Relaxed crystal structures

LiPd2Ga3 (P-3m1), relaxed in r2SCAN:
{"group": "P-3m1", "cell": {"a": 4.334, "c": 5.322}, "sites": [["Li", "1b", 0, 0, 0.5], ["Pd", "2d", "1/3", "2/3", 0.1845], ["Ga", "1a", 0, 0, 0], ["Ga", "2d", "1/3", "2/3", 0.674]]}

Li2PdZnGa2 (P-3m1), relaxed in r2SCAN:
{"group": "P-3m1", "cell": {"a": 4.282, "c": 5.272}, "sites": [["Pd", "1b", 0, 0, 0.5], ["Li", "2d", "1/3", "2/3", 0.1895], ["Zn", "1a", 0, 0, 0], ["Ga", "2d", "1/3", "2/3", 0.6836]]}

Li2NiZnGa2 (P-3m1), relaxed in r2SCAN:
{"group": "P-3m1", "cell": {"a": 4.143, "c": 5.156}, "sites": [["Ni", "1b", 0, 0, 0.5], ["Li", "2d", "1/3", "2/3", 0.1774], ["Zn", "1a", 0, 0, 0], ["Ga", "2d", "1/3", "2/3", 0.6626]]}

Li2PtZnGa2 (P-3m1), relaxed in r2SCAN:
{"group": "P-3m1", "cell": {"a": 4.276, "c": 5.256}, "sites": [["Pt", "1b", 0, 0, 0.5], ["Li", "2d", "1/3", "2/3", 0.1958], ["Zn", "1a", 0, 0, 0], ["Ga", "2d", "1/3", "2/3", 0.6869]]}

Li5Pd4Zn2Ga7 (P-3m1), relaxed in r2SCAN:
{"group": "P-3m1", "cell": {"a": 4.299, "c": 15.837}, "sites": [["Li", "1a", 0, 0, 0], ["Ga", "2d", "1/3", "2/3", 0.0582], ["Pd", "2d", "1/3", "2/3", 0.8909], ["Ga", "2c", 0, 0, 0.1708], ["Li", "2d", "1/3", "2/3", 0.2245], ["Zn", "2d", "1/3", "2/3", 0.7248], ["Pd", "2c", 0, 0, 0.3374], ["Ga", "2d", "1/3", "2/3", 0.3887], ["Li", "2d", "1/3", "2/3", 0.5625], ["Ga", "1b", 0, 0, 0.5]]}

LiNi2Ga3 (P-3m1), relaxed in r2SCAN:
{"group": "P-3m1", "cell": {"a": 4.106, "c": 5.029}, "sites": [["Li", "1b", 0, 0, 0.5], ["Ni", "2d", "1/3", "2/3", 0.1728], ["Ga", "1a", 0, 0, 0], ["Ga", "2d", "1/3", "2/3", 0.6715]]}

LiNi2Ga3 (Immm), relaxed in r2SCAN:
{"group": "Immm", "cell": {"a": 4.093, "b": 12.25, "c": 5.871}, "sites": [["Li", "4g", 0, 0.3328, 0], ["Ni", "2a", 0, 0, 0], ["Ni", "2c", 0.5, 0.5, 0], ["Ni", "4h", 0, 0.3303, 0.5], ["Ga", "4j", 0.5, 0, 0.2434], ["Ga", "8l", 0, 0.1649, 0.2487]]}

LiNi2Ga3 (P6/mmm), relaxed in r2SCAN:
{"group": "P6/mmm", "cell": {"a": 5.224, "c": 3.775}, "sites": [["Li", "1a", 0, 0, 0], ["Ni", "2c", "1/3", "2/3", 0], ["Ga", "3g", 0.5, 0, 0.5]]}
